Relaxed structures from a DFT study of a regular O atom near the interface of amorphous Al2O3 on amorphous InGaZnO4

They can include metastable forms and reference structures, such as a clean host or a free molecule. Learned potentials proposed many of the starting structures, and made any amorphous part.

A reaction's end (Al52Ga20HIn20O158Zn20, charge +1), relaxed in r2SCAN:
271
Lattice="11 0 0 0 11 0 0 0 25.6374" pbc="T T T"
Ga 8.397 3.647 0.248
O 0.317 10.078 0.172
O 7.584 9.48 0.271
In 2.592 3.879 0.505
Zn 6.897 0.248 0.685
Zn 3.667 0.47 0.69
O 5.686 7.144 0.68
Ga 5.799 5.261 1.046
O 5.849 3.186 1.15
O 8.99 5.247 1.09
In 3.546 7.524 1.119
O 1.352 7.749 1.129
In 9.448 9.133 1.098
In 10.977 6.089 1.218
O 3.894 5.285 1.426
O 3.179 2.172 1.639
O 9.136 2.548 1.58
Zn 0.033 2.641 1.56
O 3.321 9.75 1.603
Zn 1.437 9.881 1.819
O 5.612 0.242 2.191
O 0.929 4.303 2.157
O 0.807 1.008 2.385
Ga 5.643 2.044 2.533
O 9.583 7.513 2.518
O 8.927 10.594 2.561
O 6.362 5.429 2.908
Zn 8.463 5.746 2.95
O 4.268 7.598 3.112
Ga 2.431 1.757 3.274
Zn 4.372 4.631 3.268
Ga 10.44 0.244 3.372
Zn 8.793 2.779 3.472
O 0.436 9.617 3.537
In 4.322 9.81 3.479
O 0.957 6.603 3.575
O 7.114 1.9 3.689
O 4.559 2.748 3.856
Ga 1.189 4.771 3.974
Ga 10.693 7.902 3.953
O 2.985 0.293 4.222
O 9.376 4.451 4.202
Zn 2.749 7.099 4.245
In 7.472 10.847 4.241
In 6.035 7.173 4.318
O 6.139 9.271 4.299
O 1.64 2.938 4.424
H 6.484 4.303 4.443
O 3.063 5.194 4.529
O 9.988 1.425 4.693
O 7.957 6.797 5.057
O 3.009 8.748 5.147
Zn 1.656 10.088 5.056
Ga 5.649 2.326 5.381
O 6.495 4.043 5.385
Zn 0.101 2.841 5.691
O 10.675 8.02 5.746
O 8.816 10.058 5.659
O 6.556 0.841 5.936
O 0.768 4.845 5.897
In 8.499 4.922 6.032
O 5.08 6.745 6.154
In 2.779 3.972 6.278
O 4.152 2.299 6.536
In 8.715 8.186 6.662
O 0.876 10.706 6.727
In 9.803 0.509 6.775
Zn 0.348 6.496 6.779
Zn 2.76 0.888 7.04
In 3.923 8.237 6.963
O 9.67 2.696 7.103
O 1.487 2.493 7.188
O 4.166 10.351 7.314
Zn 5.656 5.449 7.48
O 9.471 6.239 7.455
O 1.796 7.634 7.615
In 6.381 10.82 7.716
O 7.38 4.477 7.778
O 7.007 8.78 7.796
O 3.983 4.494 7.929
Ga 0.844 9.24 7.881
O 8.402 0.428 8.36
Ga 4.37 2.727 8.492
O 10.13 8.92 8.473
O 6.027 1.893 8.617
In 8.019 2.599 8.553
In 0.212 3.111 8.771
O 3.319 1.17 9.068
Zn 8.474 5.552 9.06
O 4.198 8.301 9.08
Ga 3.859 10.202 9.215
O 10.894 1.097 9.343
O 1.945 9.754 9.342
O 5.933 6.103 9.358
Zn 2.248 7.585 9.597
O 9.409 3.872 9.667
In 6.307 8.172 9.677
O 5.656 10.411 9.86
Zn 1.607 0.571 9.964
O 1.645 3.94 10.006
Ga 9.977 7.95 10.067
O 8.3 7.12 10.232
O 4.502 3.424 10.35
In 9.351 0.211 10.385
Ga 4.692 5.281 10.414
O 0.471 6.963 10.4
Zn 5.982 1.357 10.532
O 7.916 1.726 10.654
O 3.186 6.394 10.793
Ga 2.842 3.025 11.157
O 9.741 9.388 11.265
O 2.12 1.409 11.597
In 1.19 5.356 11.611
In 9.133 3.045 11.708
O 3.402 9.359 11.798
Zn 7.498 6.382 11.979
Ga 4.215 7.515 11.986
O 5.909 8.47 11.978
O 5.408 5.93 12.077
O 5.171 1.24 12.247
O 10.954 3.686 12.29
Zn 5.03 10.335 12.32
O 10.069 1.032 12.458
O 2.811 4.205 12.545
O 8.099 4.663 12.455
Ga 0.872 1.278 12.912
Ga 9.803 8.959 13.067
O 8.309 7.798 13.242
Ga 2.281 9.145 13.271
O 0.541 8.3 13.393
Zn 4.326 4.869 13.451
O 3.226 7.386 13.507
Ga 5.952 2.034 13.663
O 7.816 2.223 13.731
O 0.591 5.627 13.654
Ga 6.692 8.478 13.786
O 1.49 10.782 13.82
O 5.867 3.833 14.033
Al 0.039 4.016 14.084
Al 7.723 4.111 14.084
O 6.269 10.236 14.053
O 0.774 2.397 14.341
O 9.518 10.018 14.54
Al 0.651 7.02 14.633
In 9.337 1.135 14.748
O 9.406 3.839 14.865
O 7.447 5.627 15.058
O 3.083 9.284 15.081
O 5.723 7.652 15.228
O 4.114 5.732 15.332
Al 3.624 7.556 15.311
O 5.342 1.484 15.361
O 10.206 7.295 15.589
Al 1.897 10.492 15.557
Al 6.206 10.969 15.66
O 3.047 3.415 15.762
Al 5.81 5.758 15.838
O 1.963 6.813 15.751
O 0.664 4.272 16.026
Al 8.652 6.538 16.035
Al 9.821 9.039 16.015
Al 1.372 2.527 16.06
Al 2.445 5.074 16.051
O 7.857 0.358 16.201
O 2.22 1.015 16.284
O 8.182 8.303 16.326
O 0.455 9.729 16.349
Al 4.601 2.814 16.352
O 10.504 1.903 16.522
Al 9.792 3.61 16.687
O 5.731 4.161 16.778
O 5.536 9.798 16.788
Al 6.518 8.268 16.927
O 8.938 5.202 17.199
O 8.063 2.87 17.251
O 3.955 7.71 17.273
O 6.652 6.444 17.379
Al 7.272 4.394 17.622
O 2.731 10.217 17.73
Al 7.921 1.202 17.752
O 2.514 5.236 17.825
Al 4.184 9.357 17.825
O 4.289 1.978 17.863
Al 2.645 1.089 18.112
O 1.537 2.606 18.055
Al 0.986 9.634 18.056
Al 2.723 6.909 18.298
O 10.329 3.553 18.518
O 10.194 9.131 18.546
O 6.497 0.583 18.608
Al 10.89 1.82 18.642
Al 1.162 4.339 18.637
O 1.382 8.002 18.553
O 6.769 8.559 18.704
O 9.316 0.866 18.782
O 0.857 0.233 18.865
O 0.132 5.786 18.904
Al 7.228 6.848 19.147
Al 9.468 5.089 19.246
O 7.481 4.809 19.335
Al 10.715 7.483 19.278
Al 5.124 1.58 19.392
O 8.963 6.882 19.364
O 4.567 9.399 19.619
Al 9.497 10.335 19.635
O 3.385 0.947 19.848
Al 6.406 10.034 19.754
O 3.46 6.785 19.912
O 1.91 4.273 20.32
O 5.963 6.465 20.347
O 5.954 2.902 20.361
O 0.48 1.929 20.511
O 8.015 10.173 20.499
Al 4.831 7.812 20.727
Al 0.975 0.233 20.758
O 5.63 0.44 20.847
Al 6.158 4.707 20.765
O 2.107 9.854 20.943
Al 3.805 10.544 20.893
O 9.788 4.713 20.974
Al 2.962 5.522 21.033
O 0.147 7.522 21.003
O 10.467 10.39 21.079
Al 1.348 3.056 21.471
O 6.155 8.851 21.471
O 4.388 4.629 21.617
Al 6.547 1.803 21.695
Al 0.069 5.809 21.838
Al 1.703 8.175 21.794
O 3.614 8.201 22.026
Al 7.599 9.581 22.101
O 8.216 2.326 22.19
O 1.84 6.288 22.154
O 7.198 4.873 22.283
O 2.754 2.438 22.433
Al 8.866 4.16 22.41
O 0.512 3.997 22.657
O 3.973 10.91 22.692
O 0.982 0.458 22.776
Al 10.524 10.073 22.805
Al 4.154 3.428 22.898
O 9.037 8.957 22.912
O 7.096 0.084 23.062
O 5.624 2.45 23.077
O 9.83 5.967 23.113
Al 2.619 0.85 23.255
O 0.768 8.826 23.288
O 5.037 6.401 23.635
Al 8.421 1.374 23.701
Al 6.599 5.74 23.719
Al 4.16 7.87 23.654
Al 5.41 10.781 23.723
Al 9.273 7.427 23.823
O 9.839 0.356 23.986
O 9.305 3.599 24.159
Al 0.075 3.865 24.324
O 7.583 7.136 24.26
O 5.386 9.091 24.268
O 4.064 3.499 24.664
Al 0.512 0.652 24.803
O 2.837 8.017 24.781
O 2.32 0.57 24.922
Al 5.734 2.662 24.996
Al 1.051 8.414 25.046
O 5.226 0.819 25.142
O 7.512 1.92 25.14
O 6.714 4.561 25.076
O 0.47 2.384 25.246
O 1 5.022 25.263
O 10.264 7.732 25.265
Al 6.572 8.205 25.262

A reaction's end (Al52Ga20HIn20O158Zn20, charge +1), relaxed in HSE06:
271
Lattice="11 0 0 0 11 0 0 0 25.6374" pbc="T T T"
O 7.566 9.484 0.247
Ga 8.26 3.661 0.273
O 0.184 10.046 0.29
In 2.593 3.962 0.502
Zn 6.818 0.231 0.623
Zn 3.507 0.465 0.554
O 5.672 7.219 0.635
O 9.021 5.222 1.023
Ga 5.666 5.329 1.063
In 10.963 6.096 1.121
In 3.557 7.557 1.069
O 1.336 7.739 1.081
In 9.372 9.077 1.127
O 5.788 3.18 1.168
O 3.813 5.434 1.274
O 2.99 2.136 1.467
O 3.277 9.773 1.543
Zn 10.85 2.812 1.625
O 8.944 2.591 1.665
Zn 1.406 9.681 1.851
O 5.634 0.254 2.197
O 0.895 4.391 2.152
O 0.604 1.084 2.293
Ga 5.571 2.032 2.535
O 9.646 7.459 2.508
O 8.837 10.541 2.623
O 6.385 5.575 2.838
Zn 8.429 5.693 2.853
Ga 2.236 1.75 3.093
O 4.348 7.733 3.085
Ga 10.372 0.236 3.341
In 4.296 9.901 3.412
O 0.395 9.628 3.533
O 4.297 2.79 3.629
Zn 8.668 2.756 3.566
O 1.113 6.65 3.628
O 6.895 1.937 3.897
Ga 1.373 4.807 3.934
Ga 10.76 7.859 3.947
Zn 5.022 4.665 3.974
O 2.859 0.307 4.051
O 9.207 4.465 4.222
O 1.591 2.937 4.339
Zn 2.914 7.098 4.262
In 6.07 7.377 4.327
In 7.514 10.871 4.344
O 6.042 9.469 4.448
H 4.164 2.376 4.533
O 3.224 5.169 4.551
O 9.897 1.42 4.662
Zn 1.643 10.096 5.049
O 7.933 6.958 5.075
O 3.037 8.796 5.154
O 6.255 4.208 5.481
Ga 6.069 2.398 5.658
Zn 0.122 2.872 5.679
O 10.715 7.986 5.733
O 8.864 10.012 5.68
O 0.877 4.823 5.863
In 8.297 5.06 5.953
O 4.263 2.176 6.07
O 5.11 6.788 6.133
O 7.064 1.002 6.238
In 2.846 3.888 6.239
Zn 0.388 6.458 6.737
In 8.803 8.182 6.71
O 0.86 10.67 6.727
In 9.812 0.47 6.773
In 3.956 8.269 6.942
Zn 2.967 0.917 6.999
O 1.628 2.438 7.162
O 9.854 2.558 7.183
O 4.319 10.377 7.299
Zn 5.671 5.345 7.399
O 9.479 6.214 7.385
O 1.842 7.628 7.618
O 7.476 4.398 7.774
In 6.532 10.786 7.821
O 4.075 4.274 7.862
O 7.113 8.766 7.857
Ga 0.896 9.234 7.893
O 8.542 0.382 8.485
O 10.204 8.867 8.51
In 8.134 2.549 8.567
O 6.09 1.908 8.69
Ga 4.435 2.714 8.748
In 0.336 3.013 8.788
Zn 8.607 5.496 9.02
O 4.276 8.304 9.04
O 3.405 1.158 9.056
Ga 3.961 10.188 9.178
O 5.92 6.053 9.294
O 2.055 9.754 9.316
O 0.038 1.087 9.528
Zn 2.295 7.577 9.588
O 9.511 3.827 9.662
In 6.349 8.092 9.67
O 5.731 10.387 9.857
O 1.676 3.958 10.034
Zn 1.753 0.517 10.07
Ga 10.004 7.947 10.118
O 8.349 7.056 10.231
O 0.511 6.975 10.438
In 9.462 0.211 10.483
O 4.488 3.477 10.477
Ga 4.747 5.318 10.469
Zn 6.138 1.248 10.603
O 8.018 1.72 10.694
O 3.249 6.434 10.8
Ga 2.808 3.093 11.264
O 9.755 9.362 11.335
O 2.189 1.439 11.679
In 9.201 3.067 11.714
In 1.173 5.394 11.654
O 3.404 9.361 11.855
Zn 7.568 6.367 12.014
Ga 4.24 7.541 12.015
O 5.924 8.477 11.984
O 5.46 5.954 12.101
O 5.239 1.219 12.269
O 0.002 3.691 12.312
Zn 5.005 10.331 12.421
O 10.105 1.025 12.543
O 8.12 4.628 12.469
O 2.787 4.303 12.606
Ga 0.911 1.265 12.975
Ga 9.809 8.948 13.152
O 8.311 7.791 13.271
Ga 2.283 9.111 13.321
Zn 4.35 4.906 13.479
O 3.251 7.362 13.527
O 0.545 8.293 13.455
Ga 5.962 2.033 13.703
O 0.506 5.66 13.668
O 7.818 2.206 13.788
Ga 6.69 8.456 13.809
O 1.526 10.765 13.852
O 5.877 3.832 14.032
Al 0.057 4.023 14.116
Al 7.737 4.089 14.1
O 6.252 10.206 14.087
O 0.834 2.428 14.352
O 9.512 9.986 14.633
Al 0.623 7.012 14.695
In 9.31 1.091 14.784
O 9.416 3.842 14.874
O 7.446 5.607 15.07
O 3.107 9.259 15.097
O 5.717 7.624 15.238
Al 3.629 7.529 15.334
O 5.319 1.467 15.379
O 4.116 5.715 15.363
Al 1.933 10.473 15.59
O 10.196 7.283 15.671
Al 6.177 10.949 15.685
O 3.053 3.409 15.79
O 1.968 6.789 15.761
Al 5.811 5.725 15.851
O 0.673 4.275 16.026
Al 1.381 2.53 16.071
Al 2.447 5.059 16.08
Al 8.629 6.527 16.064
O 7.815 0.348 16.218
Al 9.821 9.019 16.15
O 2.226 1.013 16.288
O 8.152 8.277 16.343
O 0.494 9.69 16.332
Al 4.585 2.788 16.387
O 10.49 1.895 16.498
Al 9.769 3.592 16.682
O 5.722 4.13 16.785
O 5.519 9.767 16.798
Al 6.492 8.236 16.937
O 8.909 5.179 17.213
O 8.045 2.853 17.255
O 3.937 7.683 17.293
O 6.63 6.412 17.386
Al 7.252 4.371 17.634
O 2.732 10.198 17.702
Al 7.87 1.192 17.762
Al 4.175 9.327 17.834
O 4.264 1.965 17.897
O 2.493 5.219 17.852
O 1.517 2.6 18.035
Al 1.001 9.61 18.031
Al 2.619 1.076 18.113
Al 2.697 6.891 18.318
O 10.135 9.106 18.41
O 10.306 3.543 18.493
O 6.454 0.568 18.621
Al 10.858 1.805 18.597
Al 1.125 4.32 18.638
O 1.348 7.983 18.552
O 9.293 0.834 18.73
O 6.719 8.521 18.712
O 0.839 0.216 18.79
O 0.099 5.774 18.873
Al 9.438 5.084 19.209
Al 7.189 6.814 19.156
Al 10.681 7.461 19.246
O 7.446 4.79 19.343
O 8.929 6.875 19.332
Al 5.084 1.55 19.428
O 4.533 9.371 19.618
Al 9.446 10.296 19.561
Al 6.358 10.002 19.765
O 3.324 0.913 19.854
O 3.421 6.761 19.934
O 1.834 4.262 20.341
O 0.425 1.917 20.41
O 5.925 2.864 20.397
O 5.926 6.433 20.356
O 7.981 10.174 20.461
Al 0.945 0.204 20.663
Al 4.81 7.791 20.731
Al 6.118 4.672 20.787
O 2.057 9.779 20.837
O 5.569 0.404 20.852
O 9.748 4.735 20.94
Al 3.736 10.495 20.887
Al 2.911 5.495 21.047
O 0.101 7.498 20.977
O 10.439 10.318 20.972
O 6.149 8.843 21.448
Al 1.251 3.006 21.452
O 4.34 4.604 21.628
Al 6.542 1.738 21.728
Al 0.022 5.801 21.809
Al 1.657 8.172 21.754
O 3.579 8.224 22.003
Al 7.575 9.626 22.085
O 8.2 2.359 22.151
O 1.784 6.278 22.154
O 7.156 4.871 22.302
O 2.666 2.45 22.447
Al 8.838 4.188 22.376
O 0.94 0.461 22.494
O 0.379 3.922 22.643
Al 10.539 10.16 22.736
O 3.867 10.921 22.682
Al 4.105 3.38 22.884
O 9.025 9.023 22.902
O 7.044 0.145 22.994
O 5.572 2.404 23.08
O 9.777 5.95 23.096
Al 2.461 0.83 23.189
O 0.734 8.871 23.261
O 5.023 6.47 23.612
Al 4.134 7.929 23.63
Al 8.513 1.59 23.733
Al 6.56 5.76 23.727
Al 5.356 10.85 23.651
Al 9.256 7.459 23.768
O 9.875 0.44 23.98
O 9.215 3.505 24.144
O 7.569 7.161 24.215
O 5.371 9.155 24.21
Al -0.001 3.819 24.326
O 4.028 3.495 24.645
O 2.092 0.5 24.834
O 2.806 8.085 24.751
Al 5.657 2.653 25.003
Al 1.014 8.431 25.004
Al 0.346 0.661 25.09
O 5.14 0.813 25.129
O 7.445 1.928 25.137
O 6.651 4.603 25.116
O 0.954 4.982 25.215
O 10.243 7.727 25.226
Al 6.544 8.239 25.187
O 0.302 2.399 25.352

A reaction's end (Al52Ga20HIn20O158Zn20, charge +1), relaxed in HSE06:
271
Lattice="11 0 0 0 11 0 0 0 25.6374" pbc="T T T"
O 7.594 9.465 0.227
Ga 8.281 3.74 0.291
O 0.256 9.91 0.251
In 2.596 3.969 0.448
Zn 6.884 0.221 0.565
Zn 3.553 0.508 0.611
O 5.7 7.21 0.621
Ga 5.712 5.331 1.044
O 5.899 3.224 1.13
O 8.999 5.304 1.063
In 10.957 6.13 1.114
In 3.588 7.516 1.056
O 1.398 7.699 1.099
In 9.411 9.066 1.076
O 3.857 5.394 1.28
O 3.065 2.199 1.539
O 9.047 2.66 1.611
Zn 10.959 2.888 1.595
O 3.342 9.797 1.575
O 0.404 0.967 1.745
Zn 1.469 9.613 1.815
O 5.784 0.262 2.223
O 0.912 4.464 2.166
Ga 5.842 2.061 2.482
O 9.703 7.512 2.533
O 8.873 10.506 2.587
O 6.419 5.582 2.837
Zn 8.47 5.764 2.913
Ga 10.435 0.286 3.133
O 4.364 7.704 3.069
Ga 2.89 2.029 3.32
In 4.373 9.876 3.398
Zn 8.854 2.807 3.518
O 0.489 9.721 3.52
O 1.144 6.717 3.703
O 7.15 1.967 3.812
O 4.653 2.697 3.755
Zn 5.029 4.676 3.922
Ga 1.377 4.866 3.925
Ga 10.812 7.957 3.954
O 3.059 0.394 4.147
O 1.699 2.962 4.326
O 9.28 4.504 4.255
Zn 2.958 7.108 4.277
In 6.073 7.335 4.315
In 7.531 10.859 4.252
O 6.102 9.408 4.411
O 10.107 1.438 4.53
O 3.239 5.149 4.527
Zn 1.726 10.184 5.01
O 7.935 6.916 5.062
O 3.07 8.832 5.129
H 3.807 1.308 5.442
Ga 5.89 2.369 5.366
O 6.199 4.172 5.494
Zn 0.085 2.902 5.622
O 10.706 8.056 5.749
O 8.847 10.064 5.671
O 0.851 4.819 5.817
O 6.745 0.913 6.046
In 8.263 5.011 5.956
O 4.07 1.96 6.137
O 5.077 6.777 6.123
In 2.787 3.839 6.191
In 9.834 0.485 6.741
Zn 0.338 6.455 6.684
In 8.759 8.196 6.672
O 0.917 10.68 6.734
In 3.94 8.267 6.943
O 9.759 2.561 7.103
O 1.5 2.478 7.174
Zn 2.598 0.821 7.297
Zn 5.625 5.298 7.368
O 9.457 6.218 7.365
O 4.202 10.352 7.358
O 1.822 7.595 7.587
In 6.432 10.788 7.735
O 4.069 4.14 7.761
O 7.443 4.409 7.786
O 7.051 8.764 7.799
Ga 0.86 9.181 7.85
O 8.468 0.395 8.389
In 8.063 2.541 8.532
O 10.161 8.88 8.476
O 6.039 1.855 8.682
Ga 4.394 2.658 8.77
In 0.259 3.022 8.802
Zn 8.591 5.49 9.004
O 3.332 1.135 9.141
O 4.224 8.258 9.062
Ga 3.915 10.131 9.234
O 5.842 6.033 9.262
O 1.988 9.719 9.312
O 0.009 1.04 9.434
O 9.46 3.798 9.648
Zn 2.247 7.534 9.568
In 6.315 8.072 9.623
O 5.71 10.341 9.831
O 1.638 3.936 10.031
Ga 9.963 7.933 10.075
Zn 1.665 0.437 10.154
O 8.299 7.055 10.197
In 9.419 0.192 10.402
O 0.455 6.939 10.392
O 4.436 3.474 10.46
Ga 4.704 5.311 10.476
Zn 6.127 1.171 10.593
O 7.99 1.691 10.655
O 3.193 6.418 10.812
Ga 2.764 3.066 11.264
O 9.732 9.358 11.278
In 1.141 5.377 11.64
O 2.14 1.417 11.697
In 9.158 3.021 11.729
O 3.359 9.382 11.844
Zn 7.533 6.363 12.005
Ga 4.204 7.545 12.006
O 5.876 8.483 11.997
O 5.427 5.953 12.089
O 5.22 1.21 12.259
O 10.96 3.681 12.298
O 8.098 4.623 12.446
O 10.085 1.01 12.486
Zn 4.966 10.327 12.455
O 2.764 4.284 12.6
Ga 0.868 1.239 12.997
Ga 9.783 8.951 13.095
O 8.279 7.806 13.232
Ga 2.254 9.119 13.333
O 0.514 8.289 13.428
Zn 4.324 4.892 13.481
O 3.228 7.378 13.522
O 0.481 5.65 13.642
Ga 5.943 2.028 13.696
O 7.805 2.199 13.751
Ga 6.662 8.461 13.803
O 1.484 10.754 13.891
O 5.866 3.829 14.012
Al 0.034 4.014 14.103
Al 7.719 4.096 14.085
O 6.228 10.214 14.098
O 0.822 2.428 14.345
O 9.49 10.005 14.566
Al 0.598 7.002 14.668
In 9.279 1.108 14.8
O 9.393 3.821 14.86
O 7.433 5.617 15.051
O 3.076 9.255 15.105
O 5.707 7.632 15.24
Al 3.607 7.529 15.336
O 5.315 1.477 15.384
O 4.105 5.718 15.353
O 10.16 7.281 15.625
Al 1.909 10.46 15.642
O 1.943 6.781 15.735
Al 6.162 10.955 15.701
O 3.044 3.41 15.793
Al 5.802 5.736 15.848
O 0.654 4.272 16.008
Al 9.795 9.024 16.046
Al 1.369 2.527 16.071
Al 2.428 5.058 16.075
Al 8.596 6.533 16.079
O 7.81 0.338 16.226
O 2.218 1.017 16.298
O 8.148 8.305 16.339
Al 4.572 2.789 16.406
O 0.432 9.697 16.366
O 10.48 1.89 16.483
Al 9.767 3.586 16.676
O 5.717 4.138 16.779
O 5.496 9.773 16.807
Al 6.485 8.253 16.943
O 8.04 2.834 17.246
O 8.905 5.167 17.195
O 3.925 7.679 17.287
O 6.654 6.425 17.365
Al 7.254 4.351 17.627
O 2.696 10.185 17.688
Al 7.875 1.177 17.782
O 2.483 5.222 17.842
Al 4.15 9.326 17.847
O 4.264 1.964 17.918
O 1.508 2.606 18.037
Al 2.607 1.075 18.134
Al 0.955 9.605 18.077
Al 2.698 6.887 18.328
O 10.3 3.542 18.487
O 6.456 0.557 18.633
Al 10.86 1.813 18.634
O 1.349 7.969 18.551
O 10.168 9.119 18.557
Al 1.131 4.321 18.654
O 6.714 8.518 18.716
O 0.842 0.232 18.818
O 9.297 0.842 18.759
O 0.103 5.769 18.894
Al 9.439 5.078 19.207
Al 7.189 6.812 19.154
O 7.447 4.775 19.33
O 8.927 6.861 19.317
Al 10.678 7.463 19.273
Al 5.091 1.536 19.458
O 4.523 9.366 19.624
Al 9.46 10.326 19.647
Al 6.352 9.991 19.787
O 3.315 0.908 19.869
O 3.441 6.753 19.931
O 1.868 4.257 20.341
O 5.932 6.412 20.349
O 0.435 1.942 20.428
O 5.974 2.826 20.431
O 7.971 10.191 20.489
Al 0.948 0.223 20.703
Al 4.824 7.785 20.73
Al 6.138 4.646 20.781
O 2.038 9.778 20.836
O 5.547 0.38 20.865
O 9.755 4.732 20.932
Al 3.724 10.491 20.923
O 0.09 7.498 20.999
Al 2.936 5.495 21.051
O 10.419 10.397 21.076
O 6.176 8.812 21.443
Al 1.287 3.011 21.469
O 4.364 4.591 21.623
Al 6.596 1.683 21.785
Al 0.042 5.799 21.799
Al 1.645 8.19 21.762
O 3.592 8.258 21.993
O 1.807 6.297 22.141
Al 7.583 9.629 22.114
O 8.26 2.36 22.223
O 7.179 4.87 22.288
Al 8.864 4.212 22.378
O 0.976 0.498 22.511
O 2.678 2.471 22.497
O 0.418 3.985 22.621
O 3.839 10.944 22.727
Al 4.138 3.377 22.888
Al 10.593 10.257 22.858
O 6.988 0.122 22.974
O 9.048 9.087 22.969
O 5.605 2.41 23.092
O 9.78 5.952 23.081
Al 2.445 0.862 23.287
O 0.754 8.879 23.268
O 5.033 6.478 23.585
Al 4.144 7.939 23.617
Al 6.578 5.783 23.689
Al 9.281 7.479 23.747
Al 5.34 10.851 23.668
Al 8.701 1.729 23.835
O 9.983 0.528 24.17
O 9.301 3.546 24.185
O 7.583 7.183 24.17
O 5.369 9.156 24.223
Al 0.086 3.919 24.311
O 4.074 3.5 24.653
O 2.834 8.072 24.756
O 2.118 0.515 24.94
Al 5.717 2.657 24.977
Al 1.042 8.408 24.997
O 7.497 1.955 25.138
O 6.7 4.64 25.08
O 5.18 0.826 25.157
O 1.006 5.114 25.197
O 10.267 7.67 25.218
Al 6.561 8.237 25.167
O 0.544 2.557 25.324
Al 0.423 0.736 25.495
